Relaxed structures from a DFT study of interstitial Ar at the coherent twin boundary on (111) in Si (Fd-3m)

They can include metastable forms, forms that only their symmetry keeps from distorting, and reference structures, such as a clean host or a free molecule. Many lattices were held, and may come from another functional. Learned potentials proposed many of the starting structures, and made any amorphous part.

A periodic cell with the fault and a point defect at one site (1 Ar and 288 Si atoms), relaxed in r2SCAN:
289
Lattice="11.54 -6.6626 0 0 13.3252 0 0 0 37.7229" pbc="T T T"
Si 9.618 -3.332 2.327
Si 0.009 0.001 2.32
Si 3.85 -0.001 2.331
Si 7.691 0.001 2.32
Si 1.927 3.328 2.331
Si 5.772 3.328 2.331
Si 9.622 3.33 2.327
Si 0.001 6.661 2.327
Si 3.85 6.654 2.32
Si 7.699 6.662 2.327
Si 1.927 9.989 2.327
Si 5.773 9.989 2.327
Si 7.697 -4.444 3.114
Si 5.773 -1.115 3.109
Si 9.611 -1.108 3.101
Si 0.001 2.22 3.109
Si 3.85 2.218 3.122
Si 7.698 2.22 3.109
Si 1.924 5.551 3.109
Si 5.775 5.551 3.109
Si 9.629 5.555 3.101
Si 0.003 8.881 3.114
Si 3.85 8.871 3.101
Si 1.927 12.21 3.109
Si 7.697 -4.444 5.469
Si 5.774 -1.118 5.463
Si 9.604 -1.104 5.451
Si -0.001 2.22 5.463
Si 3.85 2.218 5.479
Si 7.701 2.22 5.463
Si 1.923 5.552 5.463
Si 5.777 5.552 5.463
Si 9.636 5.559 5.451
Si 0.003 8.881 5.469
Si 3.85 8.862 5.451
Si 1.926 12.207 5.463
Si 11.524 -2.212 6.22
Si 1.919 1.103 6.248
Si 5.782 1.103 6.248
Si 3.85 4.448 6.248
Si 7.717 4.451 6.22
Si 3.85 11.078 6.22
Si 9.621 -5.552 6.255
Si 7.694 -2.225 6.255
Si 9.62 1.111 6.255
Si 1.924 7.768 6.255
Si 5.776 7.768 6.255
Si 0.006 11.1 6.255
Si 9.624 -5.544 8.611
Si 7.685 -2.227 8.611
Si 11.463 -2.178 8.563
Si 1.902 1.092 8.596
Si 5.799 1.092 8.595
Si 9.617 1.119 8.611
Si 3.85 4.467 8.596
Si 7.778 4.485 8.562
Si 1.918 7.76 8.611
Si 5.782 7.76 8.611
Si 3.85 11.006 8.562
Si 0.016 11.098 8.611
Si 9.6 -3.329 9.403
Si 3.851 -0.145 9.359
Si 7.709 -0.01 9.403
Si 11.529 0.011 9.403
Si 9.641 3.334 9.403
Si 1.806 3.398 9.36
Si 5.896 3.398 9.36
Si 3.851 6.673 9.403
Si 7.712 6.674 9.403
Si 11.532 6.652 9.403
Si 1.922 9.97 9.403
Si 5.779 9.97 9.403
Ar 3.852 2.215 10.59
Si 9.6 -3.329 11.781
Si 3.851 -0.145 11.823
Si 7.709 -0.01 11.781
Si 11.529 0.011 11.781
Si 9.641 3.333 11.781
Si 1.807 3.397 11.823
Si 5.895 3.397 11.823
Si 3.851 6.672 11.782
Si 7.712 6.674 11.781
Si 11.532 6.652 11.782
Si 1.922 9.97 11.781
Si 5.779 9.97 11.781
Si 9.624 -5.544 12.573
Si 7.685 -2.228 12.573
Si 11.463 -2.178 12.621
Si 1.902 1.092 12.588
Si 5.799 1.092 12.588
Si 9.617 1.119 12.573
Si 3.851 4.467 12.588
Si 7.778 4.485 12.622
Si 1.919 7.76 12.573
Si 5.782 7.76 12.573
Si 3.85 11.006 12.622
Si 0.016 11.098 12.573
Si 9.621 -5.552 14.93
Si 7.694 -2.225 14.93
Si 1.919 1.102 14.936
Si 5.782 1.102 14.936
Si 9.62 1.11 14.93
Si 3.851 4.448 14.936
Si 1.925 7.768 14.93
Si 5.777 7.768 14.93
Si 0.007 11.1 14.93
Si 11.524 -2.213 14.964
Si 7.717 4.45 14.964
Si 3.851 11.078 14.964
Si 7.697 -4.445 15.715
Si 5.774 -1.118 15.721
Si 9.605 -1.105 15.733
Si 0 2.22 15.721
Si 3.85 2.218 15.705
Si 7.701 2.22 15.721
Si 1.923 5.551 15.721
Si 5.778 5.551 15.721
Si 9.636 5.558 15.733
Si 0.004 8.88 15.715
Si 3.85 8.862 15.733
Si 1.927 12.207 15.721
Si 7.697 -4.444 18.071
Si 5.773 -1.115 18.075
Si 9.612 -1.108 18.083
Si 0.002 2.22 18.075
Si 3.85 2.218 18.062
Si 7.699 2.22 18.075
Si 1.925 5.55 18.075
Si 5.776 5.55 18.075
Si 9.629 5.555 18.083
Si 0.004 8.881 18.071
Si 3.85 8.871 18.083
Si 1.927 12.21 18.075
Si 9.618 -3.333 18.857
Si 0.009 0.001 18.865
Si 3.85 -0.002 18.853
Si 7.691 0 18.865
Si 1.928 3.328 18.853
Si 5.772 3.328 18.853
Si 9.622 3.33 18.857
Si 0.001 6.661 18.857
Si 3.85 6.653 18.864
Si 7.699 6.661 18.857
Si 1.927 9.988 18.857
Si 5.773 9.989 18.858
Si 5.773 -3.334 21.211
Si 9.619 -3.333 21.211
Si 0.006 0 21.216
Si 3.85 -0.001 21.208
Si 7.694 -0.001 21.216
Si 1.927 3.329 21.208
Si 5.772 3.329 21.209
Si 9.621 3.33 21.211
Si 0.002 6.661 21.211
Si 3.85 6.658 21.216
Si 7.697 6.661 21.211
Si 1.926 9.991 21.211
Si 9.62 -5.553 21.995
Si 3.849 -2.222 21.992
Si 7.696 -2.223 21.995
Si 1.928 1.11 21.996
Si 5.771 1.11 21.996
Si 9.619 1.109 21.995
Si 0.003 4.439 21.992
Si 3.85 4.437 21.996
Si 7.696 4.44 21.992
Si 1.926 7.77 21.995
Si 5.773 7.77 21.995
Si 0.004 11.102 21.995
Si 9.62 -5.554 24.348
Si 3.85 -2.222 24.346
Si 7.696 -2.223 24.348
Si 1.927 1.109 24.349
Si 5.772 1.109 24.349
Si 9.62 1.109 24.348
Si 0.003 4.44 24.346
Si 3.85 4.439 24.349
Si 7.696 4.44 24.346
Si 1.926 7.771 24.348
Si 5.773 7.771 24.348
Si 0.003 11.102 24.348
Si 7.696 -4.443 25.131
Si 1.926 -1.112 25.13
Si 5.772 -1.112 25.13
Si 9.62 -1.112 25.129
Si 0.003 2.219 25.13
Si 3.849 2.219 25.133
Si 7.696 2.219 25.13
Si 1.926 5.55 25.13
Si 5.773 5.55 25.13
Si 9.619 5.55 25.129
Si 0.003 8.882 25.131
Si 3.849 8.882 25.129
Si 7.696 -4.443 27.482
Si 1.926 -1.112 27.481
Si 5.773 -1.112 27.481
Si 9.62 -1.112 27.481
Si 0.003 2.22 27.481
Si 3.85 2.22 27.483
Si 7.696 2.22 27.481
Si 1.926 5.551 27.481
Si 5.773 5.551 27.481
Si 9.62 5.551 27.481
Si 0.003 8.882 27.482
Si 3.85 8.882 27.481
Si 5.773 -3.333 28.268
Si 9.619 -3.333 28.267
Si 0.003 -0.001 28.267
Si 3.849 -0.002 28.268
Si 7.696 -0.002 28.267
Si 1.926 3.33 28.267
Si 5.773 3.33 28.268
Si 9.619 3.33 28.267
Si 0.003 6.661 28.268
Si 3.849 6.661 28.267
Si 7.696 6.661 28.267
Si 1.926 9.993 28.267
Si 5.772 -3.333 30.64
Si 9.619 -3.333 30.64
Si 0.002 -0.002 30.64
Si 3.849 -0.002 30.64
Si 7.696 -0.002 30.64
Si 1.925 3.33 30.639
Si 5.773 3.33 30.64
Si 9.619 3.33 30.64
Si 0.002 6.661 30.64
Si 3.849 6.661 30.64
Si 7.696 6.661 30.64
Si 1.926 9.992 30.64
Si 7.696 -4.443 31.425
Si 1.926 -1.112 31.426
Si 5.773 -1.112 31.426
Si 9.619 -1.112 31.426
Si 0.003 2.22 31.426
Si 3.849 2.22 31.424
Si 7.696 2.22 31.426
Si 1.926 5.551 31.426
Si 5.773 5.551 31.426
Si 9.619 5.551 31.426
Si 0.003 8.882 31.425
Si 3.849 8.882 31.426
Si 7.696 -4.444 33.777
Si 1.926 -1.112 33.777
Si 5.772 -1.112 33.778
Si 9.619 -1.112 33.778
Si 0.003 2.219 33.777
Si 3.849 2.219 33.774
Si 7.696 2.219 33.778
Si 1.926 5.55 33.777
Si 5.772 5.55 33.777
Si 9.619 5.55 33.778
Si 0.002 8.882 33.777
Si 3.849 8.882 33.778
Si 9.619 -5.554 34.559
Si 3.849 -2.222 34.561
Si 7.696 -2.223 34.559
Si 1.927 1.109 34.558
Si 5.771 1.109 34.558
Si 9.619 1.109 34.559
Si 0.003 4.44 34.561
Si 3.849 4.439 34.558
Si 7.696 4.44 34.561
Si 1.926 7.771 34.559
Si 5.773 7.771 34.559
Si 0.003 11.103 34.559
Si 9.62 -5.554 36.912
Si 3.849 -2.223 36.915
Si 7.695 -2.223 36.912
Si 1.928 1.11 36.911
Si 5.77 1.11 36.911
Si 9.619 1.109 36.912
Si 0.003 4.439 36.915
Si 3.849 4.437 36.911
Si 7.696 4.439 36.915
Si 1.926 7.77 36.912
Si 5.773 7.77 36.912
Si 0.003 11.102 36.912
Si 5.773 -3.334 37.696
Si 9.619 -3.333 37.696
Si 0.005 0 37.691
Si 3.849 -0.001 37.699
Si 7.694 -0.001 37.691
Si 1.927 3.329 37.699
Si 5.772 3.329 37.699
Si 9.62 3.33 37.696
Si 0.002 6.661 37.696
Si 3.849 6.658 37.691
Si 7.697 6.661 37.696
Si 1.926 9.991 37.696

A periodic cell with the fault and a point defect at one site (1 Ar and 288 Si atoms), relaxed in r2SCAN:
289
Lattice="11.54 -6.6626 0 0 13.3252 0 0 0 37.7229" pbc="T T T"
Si 9.614 -3.326 2.317
Si 0.001 -0.001 2.326
Si 3.85 -0.024 2.295
Si 7.7 -0.001 2.325
Si 11.537 0.004 2.317
Si 1.905 3.345 2.295
Si 5.795 3.345 2.295
Si 9.627 3.336 2.318
Si 3.85 6.666 2.325
Si 7.704 6.667 2.317
Si 1.928 9.987 2.317
Si 5.773 9.988 2.318
Si 3.851 2.222 2.975
Si 7.697 -4.441 3.112
Si 11.533 -4.438 3.098
Si 5.777 -1.12 3.098
Si 9.621 -1.11 3.116
Si 7.708 2.225 3.099
Si 1.919 5.561 3.098
Si 5.782 5.561 3.098
Si 9.619 5.552 3.115
Si 0.004 8.884 3.112
Si 3.851 8.886 3.115
Si 1.924 12.205 3.098
Si 3.848 2.223 5.286
Si 7.695 -4.441 5.472
Si 11.506 -4.442 5.451
Si 5.791 -1.14 5.452
Si 9.628 -1.116 5.475
Si 7.732 2.22 5.452
Si 9.609 5.547 5.474
Si 1.908 5.585 5.452
Si 5.79 5.585 5.451
Si 0.003 8.884 5.472
Si 3.849 8.896 5.474
Si 1.907 12.185 5.452
Si 1.854 1.071 6.202
Si 5.843 1.071 6.202
Si 3.849 4.526 6.202
Si 3.849 -2.211 6.266
Si 7.711 -2.231 6.261
Si 9.636 1.103 6.261
Si 0.01 4.438 6.266
Si 7.688 4.438 6.265
Si 11.527 4.433 6.261
Si 1.925 7.793 6.262
Si 5.773 7.792 6.262
Si 9.602 7.765 6.261
Ar 3.848 2.223 7.832
Si 7.71 -2.246 8.62
Si 11.511 -2.204 8.63
Si 9.647 1.109 8.62
Si 11.525 4.417 8.619
Si 7.724 4.459 8.629
Si 1.91 7.8 8.62
Si 5.785 7.8 8.62
Si 9.588 7.771 8.62
Si 3.848 11.071 8.63
Si 1.77 1.021 8.678
Si 5.927 1.021 8.679
Si 3.848 4.622 8.679
Si 5.786 -3.324 9.42
Si 9.616 -3.348 9.42
Si 9.62 3.315 9.42
Si 0.014 6.672 9.42
Si 7.681 6.672 9.42
Si 1.909 10.001 9.42
Si 3.849 -0.075 9.468
Si 7.807 -0.065 9.46
Si 1.859 3.369 9.469
Si 5.837 3.37 9.469
Si 11.429 6.598 9.46
Si 3.848 6.794 9.46
Si 5.772 -3.33 11.798
Si 9.617 -3.337 11.798
Si 3.847 -0.023 11.827
Si 7.714 -0.014 11.823
Si 1.905 3.341 11.827
Si 5.788 3.341 11.827
Si 9.616 3.326 11.798
Si 11.519 6.649 11.823
Si 0.003 6.662 11.798
Si 3.847 6.685 11.823
Si 7.69 6.662 11.798
Si 1.921 9.994 11.798
Si 7.697 -2.232 12.599
Si 11.528 -2.216 12.605
Si 1.917 1.105 12.581
Si 5.777 1.105 12.582
Si 9.627 1.11 12.599
Si 3.847 4.448 12.582
Si 7.705 4.447 12.605
Si 11.536 4.43 12.598
Si 1.916 7.779 12.599
Si 5.776 7.779 12.599
Si 9.606 7.773 12.599
Si 3.846 11.089 12.605
Si 7.693 -2.228 14.949
Si 1.92 1.106 14.935
Si 5.773 1.106 14.935
Si 9.62 1.11 14.949
Si 3.846 4.443 14.935
Si 1.919 7.773 14.949
Si 5.773 7.773 14.949
Si 9.612 7.773 14.949
Si -0.001 11.097 14.949
Si 11.531 -2.219 14.952
Si 7.701 4.444 14.952
Si 3.846 11.092 14.952
Si 11.539 -4.444 15.724
Si 5.769 -1.114 15.724
Si 9.611 -1.11 15.733
Si 3.846 2.218 15.713
Si 7.694 2.219 15.724
Si 1.922 5.55 15.724
Si 5.771 5.55 15.724
Si 9.621 5.552 15.733
Si -0.001 8.881 15.737
Si 3.846 8.875 15.733
Si 7.693 8.881 15.737
Si 1.923 12.211 15.723
Si 5.769 -1.113 18.077
Si 9.614 -1.112 18.084
Si -0.001 2.218 18.077
Si 3.846 2.218 18.069
Si 7.692 2.218 18.077
Si 1.923 5.549 18.077
Si 5.769 5.549 18.077
Si 9.618 5.551 18.084
Si -0.001 8.881 18.086
Si 3.846 8.878 18.084
Si 7.693 8.881 18.086
Si 1.923 12.212 18.077
Si 9.617 -3.334 18.863
Si 0.001 -0.002 18.863
Si 3.846 -0.002 18.857
Si 7.691 -0.002 18.862
Si 1.923 3.328 18.857
Si 5.768 3.328 18.857
Si 9.615 3.329 18.862
Si -0.001 6.659 18.863
Si 3.846 6.657 18.863
Si 7.692 6.659 18.862
Si 1.923 9.992 18.862
Si 5.768 9.992 18.863
Si 9.617 -3.334 21.215
Si 3.846 -0.002 21.211
Si 7.692 -0.002 21.215
Si 1.924 3.328 21.211
Si 5.769 3.328 21.211
Si 9.615 3.329 21.214
Si 0 6.659 21.215
Si 3.846 6.659 21.215
Si 7.693 6.659 21.215
Si 1.923 9.992 21.214
Si 5.769 9.992 21.215
Si 0.001 13.323 21.215
Si 7.693 -2.223 21.995
Si 1.924 1.108 21.995
Si 5.769 1.108 21.995
Si 9.616 1.107 21.995
Si 0.001 4.438 21.995
Si 3.846 4.438 21.995
Si 7.692 4.438 21.995
Si 1.923 7.771 21.995
Si 5.769 7.77 21.995
Si 9.616 7.77 21.995
Si -0.001 11.102 21.995
Si 3.846 11.103 21.995
Si 3.848 -2.223 24.347
Si 7.694 -2.223 24.348
Si 1.925 1.108 24.347
Si 5.77 1.108 24.347
Si 9.618 1.108 24.348
Si 0.002 4.439 24.347
Si 3.848 4.439 24.347
Si 7.694 4.439 24.347
Si 1.924 7.771 24.348
Si 5.771 7.771 24.348
Si 9.618 7.771 24.348
Si 0.001 11.102 24.348
Si 5.771 -1.113 25.128
Si 9.618 -1.113 25.128
Si 0.001 2.218 25.128
Si 3.848 2.218 25.129
Si 7.694 2.218 25.128
Si 1.924 5.549 25.128
Si 5.771 5.55 25.128
Si 9.617 5.549 25.128
Si 0.001 8.881 25.128
Si 3.848 8.882 25.128
Si 7.694 8.881 25.128
Si 1.924 12.213 25.128
Si 7.696 -4.444 27.479
Si 1.926 -1.112 27.478
Si 5.773 -1.112 27.479
Si 9.62 -1.112 27.479
Si 0.003 2.219 27.479
Si 3.85 2.219 27.479
Si 7.696 2.219 27.478
Si 1.926 5.55 27.479
Si 5.773 5.55 27.479
Si 9.619 5.55 27.479
Si 0.003 8.882 27.479
Si 3.85 8.882 27.479
Si 5.773 -3.333 28.264
Si 9.619 -3.333 28.264
Si 0.003 -0.002 28.263
Si 3.849 -0.002 28.264
Si 7.696 -0.002 28.263
Si 1.926 3.329 28.264
Si 5.773 3.329 28.264
Si 9.619 3.329 28.264
Si 0.003 6.661 28.264
Si 3.849 6.66 28.263
Si 7.696 6.661 28.264
Si 1.926 9.992 28.264
Si 5.774 -3.333 30.636
Si 9.621 -3.333 30.636
Si 0.005 -0.001 30.633
Si 3.851 -0.001 30.636
Si 7.697 -0.001 30.633
Si 1.928 3.33 30.636
Si 5.774 3.33 30.636
Si 9.621 3.33 30.635
Si 0.004 6.661 30.636
Si 3.851 6.66 30.633
Si 7.698 6.661 30.635
Si 1.928 9.992 30.635
Si 7.698 -4.443 31.422
Si 1.928 -1.112 31.42
Si 5.774 -1.112 31.42
Si 9.619 -1.111 31.418
Si 0.005 2.22 31.42
Si 3.851 2.22 31.423
Si 7.698 2.22 31.42
Si 1.928 5.551 31.42
Si 5.774 5.551 31.42
Si 9.623 5.552 31.418
Si 0.004 8.882 31.421
Si 3.851 8.88 31.418
Si 7.698 -4.443 33.772
Si 1.929 -1.112 33.77
Si 5.775 -1.112 33.77
Si 9.618 -1.109 33.767
Si 0.005 2.221 33.77
Si 3.852 2.22 33.775
Si 7.698 2.221 33.77
Si 1.928 5.551 33.77
Si 5.776 5.551 33.77
Si 9.626 5.554 33.767
Si 0.005 8.883 33.772
Si 3.852 8.878 33.767
Si 0 4.444 34.545
Si 7.703 4.444 34.545
Si 3.852 11.098 34.545
Si 9.623 -5.552 34.553
Si 7.697 -2.221 34.553
Si 1.927 1.109 34.554
Si 5.776 1.109 34.554
Si 9.621 1.111 34.552
Si 3.852 4.442 34.554
Si 1.928 7.771 34.552
Si 5.775 7.771 34.553
Si 0.007 11.104 34.553
Si 9.624 -5.55 36.905
Si 7.695 -2.22 36.905
Si 11.535 -2.215 36.895
Si 1.926 1.109 36.907
Si 5.777 1.109 36.907
Si 9.619 1.113 36.905
Si 3.851 4.444 36.907
Si 7.708 4.448 36.895
Si 1.927 7.77 36.905
Si 5.776 7.77 36.905
Si 0.008 11.105 36.905
Si 3.852 11.093 36.895
Si 9.617 -3.328 37.687
Si 0.004 0 37.693
Si 3.852 -0.014 37.671
Si 7.7 0 37.693
Si 1.916 3.339 37.671
Si 5.787 3.339 37.671
Si 9.626 3.334 37.687
Si 0 6.665 37.687
Si 3.852 6.664 37.693
Si 7.703 6.665 37.687
Si 1.928 9.989 37.686
Si 5.775 9.989 37.687

A periodic cell with the fault and a point defect at one site (1 Ar and 288 Si atoms), relaxed in r2SCAN:
289
Lattice="11.54 -6.6626 0 0 13.3252 0 0 0 37.7229" pbc="T T T"
Ar 0.205 13.014 1.159
Si 5.763 -3.321 2.34
Si 9.615 -3.343 2.346
Si 7.691 0.01 2.342
Si 11.537 0.003 2.339
Si 1.921 3.314 2.34
Si 5.771 3.342 2.339
Si 9.639 3.363 2.343
Si 3.843 6.671 2.342
Si 3.811 0.01 2.362
Si 7.714 6.675 2.355
Si 1.901 10.03 2.357
Si 7.685 -4.432 3.142
Si 5.756 -1.099 3.128
Si 9.616 -1.112 3.128
Si 3.85 2.229 3.142
Si 7.705 2.241 3.121
Si 1.919 5.546 3.123
Si 5.777 5.563 3.129
Si 0 8.887 3.142
Si 3.834 8.902 3.125
Si 11.537 -4.35 3.264
Si 9.534 5.518 3.311
Si 2.02 -1.158 3.379
Si 11.535 -6.642 3.688
Si 7.692 -4.438 5.502
Si 5.775 -1.111 5.497
Si 9.622 -1.106 5.494
Si 3.848 2.225 5.503
Si 7.692 2.224 5.49
Si 5.769 5.549 5.496
Si 1.921 5.556 5.491
Si 0 8.887 5.503
Si 3.851 8.884 5.494
Si 0.001 2.279 5.601
Si 9.555 5.519 5.635
Si 2.004 -1.154 5.686
Si 9.608 -5.545 6.314
Si 7.701 -2.215 6.28
Si 1.934 1.119 6.321
Si 5.773 1.109 6.278
Si 9.613 1.114 6.279
Si 3.842 4.448 6.28
Si 0.002 4.497 6.348
Si 1.928 7.776 6.278
Si 5.77 7.769 6.279
Si 0.001 11.095 6.326
Si 3.923 -2.263 6.381
Si 7.637 4.408 6.362
Si 7.697 -2.218 8.638
Si 5.772 1.111 8.637
Si 9.616 1.113 8.637
Si 3.845 4.445 8.638
Si 1.926 7.775 8.637
Si 5.771 7.772 8.638
Si 9.61 -5.544 8.661
Si 3.885 -2.241 8.707
Si 1.932 1.121 8.666
Si 7.664 4.425 8.693
Si 0.002 4.474 8.683
Si -0.001 11.095 8.67
Si 9.619 -3.319 9.437
Si 0 0.003 9.431
Si 3.857 -0.002 9.438
Si 7.695 0.002 9.426
Si 1.925 3.345 9.441
Si 9.608 3.326 9.442
Si 0.001 6.687 9.45
Si 3.848 6.665 9.426
Si 7.687 6.659 9.436
Si 1.933 9.989 9.44
Si 5.801 -3.346 9.464
Si 5.747 3.32 9.455
Si 5.785 -3.337 11.825
Si 9.618 -3.325 11.807
Si 0.001 0.003 11.802
Si 3.851 0.002 11.807
Si 7.694 0.002 11.8
Si 1.925 3.338 11.809
Si 5.76 3.327 11.819
Si 9.614 3.33 11.81
Si 0.001 6.676 11.815
Si 3.848 6.665 11.8
Si 7.691 6.663 11.806
Si 1.927 9.993 11.809
Si 9.616 -5.549 12.586
Si 3.852 -2.221 12.588
Si 7.7 -2.215 12.598
Si 1.925 1.113 12.586
Si 5.772 1.108 12.596
Si 9.613 1.113 12.595
Si 0 4.449 12.588
Si 3.844 4.448 12.596
Si 7.689 4.441 12.588
Si 1.928 7.776 12.595
Si 5.77 7.768 12.597
Si 0.001 11.106 12.586
Si 9.618 -5.549 14.935
Si 3.849 -2.218 14.937
Si 7.697 -2.215 14.944
Si 1.924 1.113 14.935
Si 5.772 1.111 14.942
Si 9.616 1.113 14.942
Si 0.001 4.446 14.937
Si 3.846 4.447 14.943
Si 7.693 4.444 14.937
Si 1.927 7.776 14.942
Si 5.77 7.772 14.943
Si 0.001 11.108 14.935
Si 7.695 -4.439 15.716
Si 1.924 -1.107 15.715
Si 5.771 -1.109 15.72
Si 9.619 -1.107 15.722
Si 0.001 2.224 15.714
Si 3.847 2.223 15.716
Si 7.694 2.224 15.719
Si 1.923 5.555 15.72
Si 5.771 5.553 15.721
Si 9.617 5.555 15.714
Si 0.001 8.887 15.716
Si 3.848 8.887 15.719
Si 7.695 -4.439 18.066
Si 1.924 -1.107 18.065
Si 5.77 -1.107 18.069
Si 9.619 -1.107 18.07
Si 0.001 2.224 18.065
Si 3.847 2.224 18.066
Si 7.694 2.225 18.068
Si 1.924 5.555 18.069
Si 5.772 5.555 18.07
Si 9.618 5.556 18.065
Si 0.001 8.887 18.066
Si 3.847 8.887 18.068
Si 5.771 -3.328 18.846
Si 9.618 -3.329 18.846
Si 0.001 0.003 18.846
Si 3.846 0.003 18.846
Si 7.694 0.003 18.846
Si 1.923 3.334 18.846
Si 5.771 3.334 18.847
Si 9.618 3.336 18.846
Si 0.001 6.667 18.847
Si 3.847 6.666 18.846
Si 7.695 6.666 18.846
Si 1.924 9.998 18.846
Si 5.77 -3.328 21.195
Si 9.618 -3.329 21.196
Si 0.001 0.003 21.197
Si 3.846 0.003 21.196
Si 7.694 0.004 21.196
Si 1.923 3.334 21.196
Si 5.771 3.335 21.196
Si 9.618 3.336 21.196
Si 0.001 6.666 21.196
Si 3.847 6.666 21.196
Si 7.695 6.666 21.196
Si 1.923 9.998 21.196
Si 9.617 -5.549 21.978
Si 3.847 -2.218 21.976
Si 7.693 -2.218 21.972
Si 1.923 1.114 21.977
Si 5.77 1.114 21.974
Si 9.618 1.114 21.973
Si 0 4.445 21.976
Si 3.847 4.444 21.972
Si 7.694 4.445 21.976
Si 1.924 7.777 21.974
Si 5.771 7.777 21.973
Si 0 11.108 21.977
Si 9.617 -5.549 24.328
Si 3.847 -2.217 24.327
Si 7.692 -2.219 24.32
Si 1.924 1.114 24.328
Si 5.77 1.115 24.323
Si 9.618 1.113 24.322
Si 0 4.444 24.326
Si 3.848 4.444 24.321
Si 7.694 4.445 24.326
Si 1.923 7.776 24.323
Si 5.771 7.778 24.321
Si 0 11.107 24.328
Si 7.692 -4.438 25.105
Si 1.923 -1.107 25.107
Si 5.772 -1.106 25.1
Si 9.613 -1.108 25.098
Si 0 2.224 25.107
Si 3.848 2.225 25.105
Si 7.695 2.222 25.1
Si 1.927 5.554 25.099
Si 5.769 5.558 25.099
Si 9.617 5.555 25.107
Si 0 8.885 25.105
Si 3.846 8.885 25.1
Si 5.773 -1.104 27.447
Si 9.611 -1.111 27.444
Si 7.697 2.22 27.446
Si 1.93 5.552 27.445
Si 5.768 5.56 27.446
Si 3.845 8.883 27.447
Si 7.689 -4.436 27.454
Si 1.924 -1.108 27.456
Si 0 2.224 27.456
Si 3.852 2.227 27.454
Si 9.616 5.555 27.456
Si 0 8.88 27.454
Si 5.76 -3.323 28.227
Si 9.613 -3.327 28.235
Si 0 0.003 28.24
Si 3.852 0.004 28.232
Si 7.694 0.003 28.242
Si 1.926 3.336 28.236
Si 5.782 3.341 28.222
Si 9.616 3.331 28.235
Si 0 6.649 28.217
Si 3.846 6.665 28.242
Si 7.689 6.667 28.233
Si 1.925 9.992 28.233
Si 5.751 -3.317 30.593
Si 9.607 -3.325 30.604
Si -0.001 0.003 30.611
Si 3.858 0.007 30.6
Si 7.693 0.002 30.616
Si 1.931 3.338 30.606
Si 5.794 3.348 30.586
Si 9.616 3.324 30.604
Si 0 6.631 30.579
Si 3.846 6.665 30.616
Si 7.683 6.671 30.602
Si 1.925 9.985 30.601
Si 3.879 2.241 31.347
Si 0.001 8.843 31.336
Si 7.668 -4.425 31.36
Si 11.538 -4.429 31.381
Si 1.934 -1.112 31.372
Si 5.771 -1.106 31.405
Si 9.614 -1.11 31.404
Si 7.694 2.222 31.406
Si 1.926 5.553 31.404
Si 5.77 5.558 31.404
Si 9.606 5.553 31.376
Si 3.846 8.885 31.406
Si 7.647 -4.414 33.695
Si 1.933 -1.114 33.716
Si 0 2.234 33.728
Si 3.907 2.256 33.678
Si 9.606 5.549 33.721
Si 0.001 8.8 33.662
Si 5.77 -1.104 33.763
Si 9.609 -1.112 33.762
Si 7.695 2.219 33.765
Si 1.928 5.552 33.763
Si 5.769 5.561 33.763
Si 3.844 8.883 33.764
Si 9.569 -5.523 34.444
Si 1.987 1.15 34.402
Si -0.001 11.015 34.359
Si 3.846 -2.218 34.539
Si 7.689 -2.221 34.549
Si 9.617 1.108 34.546
Si -0.001 4.446 34.54
Si 3.851 4.443 34.546
Si 7.691 4.444 34.539
Si 1.923 7.772 34.549
Si 5.77 1.115 34.552
Si 5.77 7.779 34.551
Si 11.525 -6.647 36.357
Si 1.997 1.167 36.724
Si 11.533 4.336 36.667
Si 9.54 -5.503 36.782
Si 3.845 -2.217 36.901
Si 7.697 -2.22 36.915
Si 11.537 -2.208 36.901
Si 5.748 1.112 36.921
Si 9.615 1.13 36.914
Si 3.835 4.442 36.913
Si 7.685 4.444 36.9
Si 1.915 7.795 36.918
Si 5.778 7.775 36.919
Si 5.77 -3.326 37.703
Si 9.629 -3.334 37.697
Si 3.808 -0.002 37.699
Si 7.687 0.009 37.7
Si 11.535 0.012 37.703
Si 1.903 3.32 37.686
Si 5.762 3.336 37.703
Si 9.627 3.368 37.681
Si 3.842 6.671 37.7
Si 7.71 6.658 37.702
Si 1.905 10.033 37.687
